Relaxed structures from a DFT study of these cases:
- tricarbonyl(trimethylenemethane)ruthenium adsorbed on a full inhibitor layer of 1,3-dimethylimidazol-2-ylidene (bound by IMe → C5H7N2* + ½ H2; 3.4 per nm²) on bare Cu(111)
- the reaction Ru(tmm)(CO)3 → Ru(tmm)(CO)2* + CO* (Ru(tmm)(CO)3 = tricarbonyl(trimethylenemethane)ruthenium) at a full inhibitor layer of 1,3-dimethylimidazol-2-ylidene (bound by IMe → C5H7N2* + ½ H2; 3.4 per nm²) on bare Cu(111)
- the reaction [C5H7N2]* + Ru(tmm)(CO)3 → [C5H7N2]Ru(tmm)(CO)2* + CO (Ru(tmm)(CO)3 = tricarbonyl(trimethylenemethane)ruthenium) at a full inhibitor layer of 1,3-dimethylimidazol-2-ylidene (bound by IMe → C5H7N2* + ½ H2; 3.4 per nm²) on bare Cu(111)
- tricarbonyl(trimethylenemethane)ruthenium adsorbed on a full inhibitor layer of 1,3-dimethylimidazol-2-ylidene (bound by IMe → C5H7N2* + ½ H2; 3.4 per nm²), less one molecule per cell, on bare Cu(111)
- the reaction Ru(tmm)(CO)3 → Ru(tmm)(CO)2* + CO* (Ru(tmm)(CO)3 = tricarbonyl(trimethylenemethane)ruthenium) at a full inhibitor layer of 1,3-dimethylimidazol-2-ylidene (bound by IMe → C5H7N2* + ½ H2; 3.4 per nm²), less one molecule per cell, on bare Cu(111)
- the reaction [C5H7N2]* + Ru(tmm)(CO)3 → [C5H7N2]Ru(tmm)(CO)2* + CO (Ru(tmm)(CO)3 = tricarbonyl(trimethylenemethane)ruthenium) at a full inhibitor layer of 1,3-dimethylimidazol-2-ylidene (bound by IMe → C5H7N2* + ½ H2; 3.4 per nm²), less one molecule per cell, on bare Cu(111)

They can include metastable forms and reference structures, such as a clean host or a free molecule. Learned potentials proposed many of the starting structures, and made any amorphous part.

A slab (C27Cu108H34N8O3Ru), relaxed in r2SCAN+rVV10 with the first 54 atoms held:
181
Lattice="13.0813 0 0 -6.5407 11.3288 0 0 0 27.5" pbc="T T F"
Cu 2.907 0 6
Cu 7.267 0 6
Cu 11.628 0 6
Cu 0.727 1.259 6
Cu 5.087 1.259 6
Cu 9.448 1.259 6
Cu -1.454 2.518 6
Cu 2.907 2.518 6
Cu 7.267 2.518 6
Cu 0.727 3.776 6
Cu 5.087 3.776 6
Cu 9.448 3.776 6
Cu -1.454 5.035 6
Cu 2.907 5.035 6
Cu 7.267 5.035 6
Cu -3.634 6.294 6
Cu 0.727 6.294 6
Cu 5.087 6.294 6
Cu -1.454 7.553 6
Cu 2.907 7.553 6
Cu 7.267 7.553 6
Cu -3.634 8.811 6
Cu 0.727 8.811 6
Cu 5.087 8.811 6
Cu -5.814 10.07 6
Cu -1.453 10.07 6
Cu 2.907 10.07 6
Cu 1.454 0 8.055
Cu 5.814 0 8.055
Cu 10.174 0 8.055
Cu -0.727 1.259 8.055
Cu 3.634 1.259 8.055
Cu 7.994 1.259 8.055
Cu 1.454 2.518 8.055
Cu 5.814 2.518 8.055
Cu 10.174 2.518 8.055
Cu -0.727 3.776 8.055
Cu 3.634 3.776 8.055
Cu 7.994 3.776 8.055
Cu -2.907 5.035 8.055
Cu 1.454 5.035 8.055
Cu 5.814 5.035 8.055
Cu -0.727 6.294 8.055
Cu 3.634 6.294 8.055
Cu 7.994 6.294 8.055
Cu -2.907 7.553 8.055
Cu 1.454 7.553 8.055
Cu 5.814 7.553 8.055
Cu -5.087 8.811 8.055
Cu -0.727 8.811 8.055
Cu 3.634 8.811 8.055
Cu -2.907 10.07 8.055
Cu 1.454 10.07 8.055
Cu 5.814 10.07 8.055
Cu 0.004 5.038 10.05
Cu -0.002 0.013 10.12
Cu 2.143 1.235 10.098
Cu 6.534 1.248 10.068
Cu 10.899 1.22 10.072
Cu 0.017 2.506 10.109
Cu 4.371 2.506 10.124
Cu 8.705 2.492 10.06
Cu 2.156 3.77 10.097
Cu 6.507 3.785 10.125
Cu 10.904 3.766 10.068
Cu 4.365 5.003 10.114
Cu 8.693 5.044 10.134
Cu -2.186 6.258 10.104
Cu 2.206 6.322 10.1
Cu 6.537 6.285 10.078
Cu -4.322 7.519 10.13
Cu 0.012 7.585 10.093
Cu 4.35 7.557 10.137
Cu -2.186 8.795 10.074
Cu 6.514 8.798 10.093
Cu -4.354 10.018 10.082
Cu 0.015 10.058 10.137
Cu -2.18 11.307 10.073
Cu 2.153 11.282 10.132
Cu 4.329 10.046 10.161
Cu 2.167 8.818 10.313
Cu 7.259 2.548 12.048
Cu 11.597 2.481 12.05
Cu 9.438 3.716 12.045
Cu 0.736 6.347 12.027
Cu 7.309 7.544 12.042
Cu -5.789 10.082 12.049
Cu 5.058 1.188 12.111
Cu 9.46 1.26 12.079
Cu 2.847 2.487 12.068
Cu 0.699 3.842 12.15
Cu -1.414 4.981 12.11
Cu 2.89 5.027 12.077
Cu 5.088 6.264 12.077
Cu -1.437 7.515 12.057
Cu -1.504 10.02 12.079
Cu -3.658 11.318 12.061
Cu 5.116 11.323 12.149
Cu 7.217 0.088 12.206
Cu 7.233 5.034 12.213
Cu -3.606 8.781 12.216
Cu 5.154 8.821 12.249
Cu 0.706 1.28 12.347
Cu 4.973 3.678 12.322
Cu -3.559 6.179 12.262
Cu 2.894 7.537 12.351
Cu 0.659 8.867 12.434
Cu 2.924 10.086 12.482
C 9.261 0.228 13.711
C 6.231 0.529 13.973
C -0.061 4.207 14.005
H 5.225 0.959 14.109
C 6.681 5.437 14.088
C 0.393 1.766 14.222
C -3.29 6.213 14.197
H 5.935 6.229 14.155
H -0.22 6.771 14.239
C 5.784 8.402 14.176
C -3.369 8.714 14.186
C -0.074 9.361 14.223
H 3.127 1.829 14.347
H 10.337 3.461 14.327
C 5.079 3.623 14.284
H -0.979 4.737 14.283
C 3.177 6.825 14.33
H 0.765 4.801 14.404
H 6.901 1.22 14.492
H -4.282 9.171 14.54
H -5.765 10.436 14.486
O 6.861 8.266 14.641
Ru 3.926 8.57 14.576
H -2.537 9.305 14.565
N -0.049 2.946 14.736
H 8.614 3.603 14.683
H 7.532 5.805 14.655
N -0.334 10.603 14.724
O 9.097 0.657 14.798
N 6.068 4.36 14.836
O 2.859 5.785 14.788
N -3.323 7.407 14.84
C 9.613 3.849 15.049
H -4.261 11.189 15.017
N 9.762 5.285 15.208
N 0.546 0.976 15.323
C 3.253 2.294 15.329
C -0.144 7.104 15.276
N -0.32 8.535 15.285
C -5.312 11.04 15.268
N 4.494 3.018 15.357
H 2.422 2.979 15.506
H 0.836 6.824 15.66
H -0.927 6.637 15.872
H 4.214 11.151 15.853
H 9.777 3.365 16.011
H 1.971 10.068 16.025
C 4.641 10.173 16.018
C -0.71 10.546 16.048
H 3.264 1.524 16.102
C -0.197 2.874 16.106
C 6.116 4.223 16.202
C -3.419 7.24 16.201
C 2.473 9.127 16.203
H 5.705 10.115 16.186
H -5.39 10.529 16.226
C 9.668 5.904 16.438
C -0.696 9.24 16.403
C 0.181 1.628 16.478
C 5.12 3.366 16.534
H 5.61 0.11 16.608
C 4.462 7.852 16.617
H 1.871 8.304 16.563
C 3.846 9.135 16.581
H -0.541 3.716 16.682
H 6.829 4.76 16.803
H 5.534 7.777 16.759
H 3.876 6.988 16.912
H -3.479 8.079 16.872
H -0.894 8.754 17.344
H 0.21 1.147 17.441
H 9.613 5.343 17.356
H 4.799 2.983 17.488

A slab (C27Cu108H34N8O3Ru), relaxed in r2SCAN+rVV10 with the first 54 atoms held:
181
Lattice="13.0813 0 0 -6.5407 11.3288 0 0 0 27.5" pbc="T T F"
Cu 2.907 0 6
Cu 7.267 0 6
Cu 11.628 0 6
Cu 0.727 1.259 6
Cu 5.087 1.259 6
Cu 9.448 1.259 6
Cu -1.454 2.518 6
Cu 2.907 2.518 6
Cu 7.267 2.518 6
Cu 0.727 3.776 6
Cu 5.087 3.776 6
Cu 9.448 3.776 6
Cu -1.454 5.035 6
Cu 2.907 5.035 6
Cu 7.267 5.035 6
Cu -3.634 6.294 6
Cu 0.727 6.294 6
Cu 5.087 6.294 6
Cu -1.454 7.553 6
Cu 2.907 7.553 6
Cu 7.267 7.553 6
Cu -3.634 8.811 6
Cu 0.727 8.811 6
Cu 5.087 8.811 6
Cu -5.814 10.07 6
Cu -1.453 10.07 6
Cu 2.907 10.07 6
Cu 1.454 0 8.055
Cu 5.814 0 8.055
Cu 10.174 0 8.055
Cu -0.727 1.259 8.055
Cu 3.634 1.259 8.055
Cu 7.994 1.259 8.055
Cu 1.454 2.518 8.055
Cu 5.814 2.518 8.055
Cu 10.174 2.518 8.055
Cu -0.727 3.776 8.055
Cu 3.634 3.776 8.055
Cu 7.994 3.776 8.055
Cu -2.907 5.035 8.055
Cu 1.454 5.035 8.055
Cu 5.814 5.035 8.055
Cu -0.727 6.294 8.055
Cu 3.634 6.294 8.055
Cu 7.994 6.294 8.055
Cu -2.907 7.553 8.055
Cu 1.454 7.553 8.055
Cu 5.814 7.553 8.055
Cu -5.087 8.811 8.055
Cu -0.727 8.811 8.055
Cu 3.634 8.811 8.055
Cu -2.907 10.07 8.055
Cu 1.454 10.07 8.055
Cu 5.814 10.07 8.055
Cu -0.002 5.03 10.047
Cu 2.156 1.234 10.114
Cu 6.493 1.249 10.124
Cu 10.901 1.222 10.08
Cu 0.018 2.506 10.118
Cu 8.67 2.497 10.072
Cu 2.16 3.777 10.09
Cu 10.901 3.758 10.065
Cu 4.376 5.012 10.1
Cu 8.697 5.038 10.133
Cu -2.203 6.255 10.112
Cu 2.213 6.316 10.097
Cu 6.534 6.289 10.067
Cu -4.339 7.514 10.137
Cu -0.011 7.549 10.06
Cu 4.356 7.558 10.127
Cu -2.207 8.812 10.145
Cu 2.188 8.805 10.092
Cu 6.533 8.796 10.109
Cu -4.349 10.046 10.11
Cu -0.034 10.047 10.098
Cu 4.369 10.057 10.101
Cu -2.176 11.295 10.13
Cu 2.165 11.305 10.074
Cu 0 0.022 10.155
Cu 4.375 2.516 10.157
Cu 6.511 3.766 10.178
Cu 9.443 3.707 12.041
Cu 0.756 6.321 12.031
Cu 9.442 1.232 12.067
Cu 2.82 2.539 12.054
Cu 11.575 2.451 12.06
Cu 0.705 3.84 12.15
Cu -1.406 4.947 12.106
Cu 2.891 5.066 12.079
Cu 5.071 6.322 12.092
Cu -1.407 7.478 12.06
Cu 7.261 7.53 12.094
Cu 0.772 8.777 12.087
Cu 2.904 10.08 12.119
Cu 7.261 10.078 12.091
Cu -3.656 11.321 12.118
Cu 0.724 11.288 12.063
Cu 4.998 1.205 12.238
Cu 7.255 2.474 12.163
Cu 7.227 5.076 12.15
Cu -3.667 8.765 12.227
Cu 5.114 8.828 12.233
Cu 5.054 11.288 12.191
Cu -3.513 6.175 12.3
Cu 2.921 7.577 12.308
Cu -1.379 9.935 12.283
Cu 0.66 1.282 12.41
Cu 4.957 3.815 12.376
C 7.035 2.285 13.949
C -0.04 4.292 13.993
C 4.22 0.887 14.084
C 7.036 5.571 14.06
H 3.128 0.815 14.206
H 10.282 3.593 14.223
H -0.977 4.809 14.234
H -0.248 7.549 14.205
C -4.038 8.612 14.172
C -1.303 9.964 14.241
H 8.148 0.002 14.291
C 0.374 1.829 14.299
H 2.53 3.27 14.343
C 4.852 4.412 14.278
C -3.295 6.238 14.262
H 0.743 4.945 14.392
H 7.846 4.925 14.389
H 7.271 6.576 14.399
H 7.977 8.668 14.384
C 2.812 7.453 14.549
Ru 3.603 9.167 14.488
H -5.719 10.612 14.49
H 10.494 0.778 14.592
H 4.517 1.803 14.593
H -3.58 9.467 14.663
N -0.007 3.056 14.773
N 5.867 5.146 14.795
N -1.744 11.104 14.826
N -3.578 7.415 14.87
C 5.285 8.522 14.928
C 1.812 10.522 14.981
O 6.916 2.183 15.092
O 2.395 6.484 15.057
C 9.934 3.906 15.213
C -0.449 7.815 15.248
N 9.934 5.354 15.304
N -1.057 9.127 15.293
H 0.957 9.981 15.342
C 4.085 11.284 15.288
N 0.5 1.081 15.434
C 2.809 3.487 15.375
H 8.925 3.523 15.365
N 4.095 4.117 15.373
O 6.218 8.2 15.545
C -5.575 11.048 15.479
H -1.112 7.073 15.692
H -4.515 11.014 15.741
H 2.087 4.174 15.807
H 0.495 7.828 15.789
C 2.945 10.63 15.831
H 4.984 11.297 15.882
H 2.825 2.562 15.954
H 10.587 3.482 15.972
C -0.122 3.047 16.146
C 5.763 5.288 16.158
C -3.636 7.279 16.238
H 6.938 10.477 16.21
C -1.759 10.997 16.199
C 4.634 4.642 16.525
C -3.362 5.981 16.515
C -1.322 9.75 16.495
C 0.197 1.802 16.566
C 3.21 9.484 16.64
H -0.38 3.937 16.695
H 6.493 5.841 16.723
H 4.488 0.489 16.831
H -3.863 8.112 16.88
H 2.375 8.901 17.012
H 4.107 9.463 17.25
H 9.771 5.447 17.449
H -1.145 9.262 17.439
H 4.151 4.532 17.48
H 0.229 1.366 17.55

A slab (C20Cu108H28N8), relaxed in r2SCAN+rVV10 with the first 54 atoms held:
164
Lattice="13.0813 0 0 -6.5407 11.3288 0 0 0 25" pbc="T T F"
Cu 2.907 0 6
Cu 7.267 0 6
Cu 11.628 0 6
Cu 0.727 1.259 6
Cu 5.087 1.259 6
Cu 9.448 1.259 6
Cu -1.454 2.518 6
Cu 2.907 2.518 6
Cu 7.267 2.518 6
Cu 0.727 3.776 6
Cu 5.087 3.776 6
Cu 9.448 3.776 6
Cu -1.454 5.035 6
Cu 2.907 5.035 6
Cu 7.267 5.035 6
Cu -3.634 6.294 6
Cu 0.727 6.294 6
Cu 5.087 6.294 6
Cu -1.454 7.553 6
Cu 2.907 7.553 6
Cu 7.267 7.553 6
Cu -3.634 8.811 6
Cu 0.727 8.811 6
Cu 5.087 8.811 6
Cu -5.814 10.07 6
Cu -1.453 10.07 6
Cu 2.907 10.07 6
Cu 1.454 0 8.056
Cu 5.814 0 8.056
Cu 10.174 0 8.056
Cu -0.727 1.259 8.056
Cu 3.634 1.259 8.056
Cu 7.994 1.259 8.056
Cu 1.454 2.518 8.056
Cu 5.814 2.518 8.056
Cu 10.174 2.518 8.056
Cu -0.727 3.776 8.056
Cu 3.634 3.776 8.056
Cu 7.994 3.776 8.056
Cu -2.907 5.035 8.056
Cu 1.454 5.035 8.056
Cu 5.814 5.035 8.056
Cu -0.727 6.294 8.056
Cu 3.634 6.294 8.056
Cu 7.994 6.294 8.056
Cu -2.907 7.553 8.056
Cu 1.454 7.553 8.056
Cu 5.814 7.553 8.056
Cu -5.087 8.811 8.056
Cu -0.727 8.811 8.056
Cu 3.634 8.811 8.056
Cu -2.907 10.07 8.056
Cu 1.454 10.07 8.056
Cu 5.814 10.07 8.056
Cu 0.008 0.015 10.115
Cu 2.14 1.239 10.119
Cu 6.525 1.237 10.071
Cu 10.906 1.25 10.07
Cu 8.689 2.501 10.081
Cu 6.49 3.748 10.146
Cu 2.158 3.77 10.108
Cu 10.898 3.757 10.083
Cu -0.001 5.017 10.081
Cu 8.714 5.047 10.117
Cu -2.217 6.273 10.111
Cu 2.185 6.272 10.087
Cu 6.529 6.277 10.085
Cu -4.336 7.536 10.148
Cu -0.02 7.543 10.071
Cu 4.363 7.514 10.093
Cu 2.177 8.796 10.078
Cu 6.543 8.792 10.068
Cu -4.352 10.048 10.087
Cu -0.03 10.051 10.1
Cu 4.356 10.053 10.063
Cu 2.171 11.313 10.074
Cu 0.015 2.514 10.16
Cu 4.364 2.511 10.154
Cu 4.375 5.017 10.162
Cu -2.203 8.837 10.169
Cu -2.163 11.319 10.159
Cu 2.893 0.011 12.095
Cu 9.453 1.221 12.099
Cu 2.851 2.481 12.074
Cu 7.258 2.483 12.131
Cu 11.573 2.48 12.121
Cu 9.429 3.716 12.08
Cu -1.474 4.994 12.085
Cu 7.234 4.987 12.095
Cu 2.877 5.054 12.125
Cu 0.729 6.317 12.081
Cu -1.455 7.495 12.066
Cu 7.257 7.546 12.074
Cu 2.892 7.552 12.115
Cu 0.749 8.784 12.103
Cu 5.071 8.831 12.072
Cu 2.908 10.042 12.117
Cu 7.248 10.048 12.065
Cu 0.783 11.295 12.064
Cu 5.04 11.299 12.08
Cu 5.144 1.242 12.206
Cu 0.706 3.827 12.231
Cu 5.116 6.361 12.228
Cu 9.435 6.222 12.339
Cu -3.672 8.834 12.258
Cu -1.409 10.014 12.335
Cu 0.646 1.221 12.39
Cu 4.974 3.792 12.412
C 6.243 1.333 13.978
C -0.627 10.183 14.147
C 0.03 1.568 14.243
H 3.125 1.851 14.25
H 7.178 1.879 14.181
C 0.486 4.04 14.198
C 5.452 6.48 14.193
C -3.913 8.936 14.237
C 4.445 4.191 14.3
C 9.243 6.43 14.272
H 6.349 10.239 14.274
H -1.373 7.656 14.364
H 5.478 1.898 14.505
H 10.116 3.828 14.496
H -0.238 4.811 14.487
H 6.509 6.455 14.481
N 6.385 0.038 14.639
H 1.447 4.33 14.636
H 5.029 7.408 14.589
H -3.033 9.449 14.638
H -4.783 9.515 14.556
H 8.365 3.683 14.696
N 0.05 2.799 14.836
N 4.778 5.38 14.877
H 0.283 7.296 14.875
N -4.002 7.631 14.893
H 4.754 10.511 14.968
C 9.275 4.085 15.148
C -0.617 7.864 15.124
N -0.333 9.284 15.138
C 5.825 10.658 15.136
N -0.405 0.738 15.248
C 3.276 2.164 15.289
N 3.837 3.5 15.325
N 9.177 5.521 15.293
H 3.942 1.447 15.776
H 2.313 2.165 15.798
C 0.442 11.2 15.867
H 6.14 10.142 16.045
C -0.365 2.735 16.145
H 9.433 3.64 16.131
H -1.003 7.562 16.101
C 4.393 5.433 16.194
C -4.185 7.472 16.247
C 0.335 9.886 16.18
H 7.423 0.695 16.4
C -0.66 1.438 16.405
C 3.799 4.249 16.479
C 8.956 6.142 16.503
H -0.409 3.613 16.767
H 4.571 6.303 16.801
H -4.334 8.314 16.901
H 0.678 9.332 17.036
H 12.052 0.955 17.294
H 3.339 3.88 17.381
H 8.857 5.588 17.421

A slab (C27Cu108H34N8O3Ru), relaxed in r2SCAN+rVV10 with the first 54 atoms held:
181
Lattice="13.0813 0 0 -6.5407 11.3288 0 0 0 27.5" pbc="T T F"
Cu 2.907 0 6
Cu 7.267 0 6
Cu 11.628 0 6
Cu 0.727 1.259 6
Cu 5.087 1.259 6
Cu 9.448 1.259 6
Cu -1.454 2.518 6
Cu 2.907 2.518 6
Cu 7.267 2.518 6
Cu 0.727 3.776 6
Cu 5.087 3.776 6
Cu 9.448 3.776 6
Cu -1.454 5.035 6
Cu 2.907 5.035 6
Cu 7.267 5.035 6
Cu -3.634 6.294 6
Cu 0.727 6.294 6
Cu 5.087 6.294 6
Cu -1.454 7.553 6
Cu 2.907 7.553 6
Cu 7.267 7.553 6
Cu -3.634 8.811 6
Cu 0.727 8.811 6
Cu 5.087 8.811 6
Cu -5.814 10.07 6
Cu -1.453 10.07 6
Cu 2.907 10.07 6
Cu 1.454 0 8.055
Cu 5.814 0 8.055
Cu 10.174 0 8.055
Cu -0.727 1.259 8.055
Cu 3.634 1.259 8.055
Cu 7.994 1.259 8.055
Cu 1.454 2.518 8.055
Cu 5.814 2.518 8.055
Cu 10.174 2.518 8.055
Cu -0.727 3.776 8.055
Cu 3.634 3.776 8.055
Cu 7.994 3.776 8.055
Cu -2.907 5.035 8.055
Cu 1.454 5.035 8.055
Cu 5.814 5.035 8.055
Cu -0.727 6.294 8.055
Cu 3.634 6.294 8.055
Cu 7.994 6.294 8.055
Cu -2.907 7.553 8.055
Cu 1.454 7.553 8.055
Cu 5.814 7.553 8.055
Cu -5.087 8.811 8.055
Cu -0.727 8.811 8.055
Cu 3.634 8.811 8.055
Cu -2.907 10.07 8.055
Cu 1.454 10.07 8.055
Cu 5.814 10.07 8.055
Cu -0.019 5.021 10.045
Cu 2.153 1.241 10.093
Cu 6.544 1.221 10.087
Cu 10.885 1.249 10.117
Cu 4.373 2.521 10.098
Cu 8.719 2.464 10.09
Cu 2.184 3.757 10.054
Cu 6.517 3.751 10.109
Cu 10.89 3.753 10.061
Cu 8.716 5.044 10.085
Cu 2.188 6.288 10.084
Cu 6.527 6.279 10.08
Cu -4.35 7.534 10.122
Cu 4.354 7.523 10.09
Cu -0.046 7.552 10.103
Cu 2.173 8.815 10.088
Cu 6.54 8.807 10.061
Cu -4.357 10.043 10.081
Cu -0.012 10.056 10.123
Cu 4.326 10.066 10.105
Cu -2.176 11.287 10.089
Cu 0.004 0.033 10.155
Cu 0.017 2.512 10.163
Cu 4.37 5.014 10.167
Cu -2.224 6.319 10.168
Cu -2.194 8.799 10.216
Cu 2.186 11.296 10.171
Cu 2.93 2.47 12.04
Cu 9.412 3.712 12.028
Cu -1.497 4.986 12.032
Cu 0.681 6.278 12.017
Cu 5.102 8.833 12.043
Cu 5.1 1.229 12.067
Cu -1.457 2.523 12.121
Cu 7.27 2.47 12.097
Cu 0.752 3.848 12.119
Cu 2.886 4.995 12.108
Cu 7.227 4.981 12.068
Cu 7.226 7.541 12.054
Cu 2.9 7.562 12.106
Cu 0.722 8.792 12.103
Cu 7.245 10.1 12.097
Cu -3.636 11.319 12.059
Cu 5.084 11.308 12.147
Cu 7.283 0.015 12.186
Cu 5.097 6.321 12.205
Cu -3.71 8.803 12.212
Cu -1.427 10.07 12.248
Cu 9.477 1.183 12.34
Cu 5.083 3.711 12.326
Cu 9.35 6.188 12.322
Cu -1.463 7.455 12.338
Cu 2.852 10.007 12.338
Cu 0.771 1.323 12.441
C 1.558 4.492 13.918
C 2.225 8.401 13.926
H 2.575 7.347 14.028
C 10.507 1.516 14.067
H 1.148 8.337 14.139
C -4.421 8.866 14.077
H -1.593 4.941 14.224
H 2.575 4.851 14.151
C 8.733 6.371 14.192
C 5.272 6.464 14.18
H 7.662 9.3 14.191
C -1.266 10.08 14.224
C 0.992 2.048 14.3
H 9.118 3.732 14.334
C 4.918 3.987 14.251
H 0.9 5.272 14.313
C -1.343 7.575 14.294
H 4.876 9.302 14.259
H 5.073 1.302 14.404
O 11.207 2.45 14.359
H 6.236 6.859 14.508
H 4.523 7.151 14.575
H -3.737 9.521 14.623
H -0.365 10.593 14.575
H -2.123 10.652 14.59
H 6.517 10.99 14.638
H 3.356 1.568 14.748
N 1.348 3.298 14.737
H 7.418 3.718 14.834
N 8.602 7.59 14.781
N 5.06 5.192 14.862
N -1.316 8.789 14.901
Ru 9.508 0.088 15
C 2.849 9.159 15.036
C 4.369 1.722 15.124
C 8.418 4.057 15.103
C 4.227 9.543 15.102
N 8.458 5.496 15.204
N 4.655 3.127 15.278
C -1.467 5.248 15.266
N -1.391 6.69 15.338
C 7.928 1.027 15.4
N 0.804 1.361 15.464
C -6.1 11.301 15.574
H -0.567 4.788 15.668
H -2.319 4.893 15.84
H -5.214 10.695 15.763
O 7.03 1.494 15.961
H 4.502 1.226 16.083
C 1.379 3.363 16.114
H 8.709 3.622 16.059
C 8.272 7.477 16.111
H 0.986 9.445 16.069
H 4.714 9.501 16.072
C 2.053 9.622 16.104
C 4.9 5.083 16.226
C -1.369 8.67 16.273
C 8.181 6.153 16.381
H 6.271 11.182 16.389
C 4.648 3.777 16.489
C -1.41 7.346 16.549
C 10.309 0.634 16.584
C 1.033 2.14 16.574
H 1.65 4.269 16.627
H 8.14 8.34 16.741
H 4.984 5.939 16.873
H -1.365 9.532 16.918
H 2.476 9.724 17.095
H 7.945 5.621 17.287
H 4.463 3.258 17.413
O 10.812 1.052 17.538
H -1.466 6.814 17.483
H 0.904 1.761 17.573
